Relaxed structures: F-43m AlP(110) on Fm-3m CaF2(110)

1 cell of AlP(110) on 1 of CaF2(110), with [1-10] along [1-10]; the film is strained by −0.7% and −0.7% in the plane and +0.5% along its normal. The learned potential PET-MAD placed the film on the substrate, for up to three pairs of terminations. DFT then relaxed up to 6 Å on each side of the interface, with the rest of the substrate held and the rest of the film rigid, and the same atoms of each slab alone.

The interface (10 Al, 10 Ca, 20 F and 10 P atoms), relaxed in r2SCAN+rVV10:
50
Lattice="3.8374 0 0 0 5.4269 0 0 0 50.4" pbc="T T F"
F 0.003 1.426 6.532
F 0.003 4 6.54
Ca 1.921 2.713 6.719
Ca 0.001 0 8.391
F 1.921 1.349 8.494
F 1.921 4.078 8.496
F 0.001 1.355 10.377
Ca 1.919 2.713 10.413
F 0.001 4.071 10.378
Ca 0 0 12.307
F 1.919 1.357 12.307
F 1.919 4.07 12.307
F 0 1.357 14.226
Ca 1.919 2.713 14.226
F 0 4.07 14.226
Ca 0 0 16.145
F 1.919 1.357 16.145
F 1.919 4.07 16.145
F 0 1.357 18.063
Ca 1.919 2.713 18.063
F 0 4.07 18.063
F 1.919 4.082 19.933
F 1.919 1.359 20.02
Ca 0 5.418 19.987
F 3.837 3.98 21.747
Ca 1.918 2.746 21.859
F 3.837 1.319 22.097
F 1.918 4.301 23.421
Ca 3.837 5.276 23.885
F 1.918 1.189 24.652
P 3.836 3.413 26.05
Al 1.917 2.131 26.211
P 1.916 0.618 28.023
Al 3.835 4.665 28.033
Al 1.917 1.964 29.98
P 3.835 3.336 29.989
P 1.918 0.62 31.929
Al 3.835 4.681 31.929
Al 1.917 1.967 33.87
P 3.837 3.333 33.87
P 1.918 0.62 35.812
Al 3.835 4.681 35.811
Al 1.917 1.967 37.752
P 3.837 3.333 37.753
P 1.92 0.646 39.709
Al 0.001 4.7 39.665
P 0.004 3.336 41.608
Al 1.923 1.97 41.709
Al 0 5.094 43.129
P 1.92 0.773 43.745

The strained slab of F-43m AlP(110) alone (10 Al and 10 P atoms), relaxed in r2SCAN+rVV10:
20
Lattice="3.8374 0 0 0 5.4269 0 0 0 32" pbc="T T F"
P 3.832 3.479 7.073
Al 1.913 2.359 7.689
Al 3.833 4.665 9.116
P 1.914 0.61 9.22
P 3.832 3.354 11.124
Al 1.914 1.975 11.168
P 1.913 0.613 13.09
Al 3.831 4.674 13.089
Al 1.912 1.961 15.031
P 3.832 3.327 15.031
P 1.913 0.613 16.973
Al 3.831 4.674 16.972
Al 1.912 1.961 18.913
P 3.832 3.327 18.914
Al 3.834 4.694 20.826
P 1.915 0.64 20.87
P 3.836 3.33 22.769
Al 1.918 1.964 22.87
Al 3.832 5.087 24.29
P 1.915 0.767 24.906
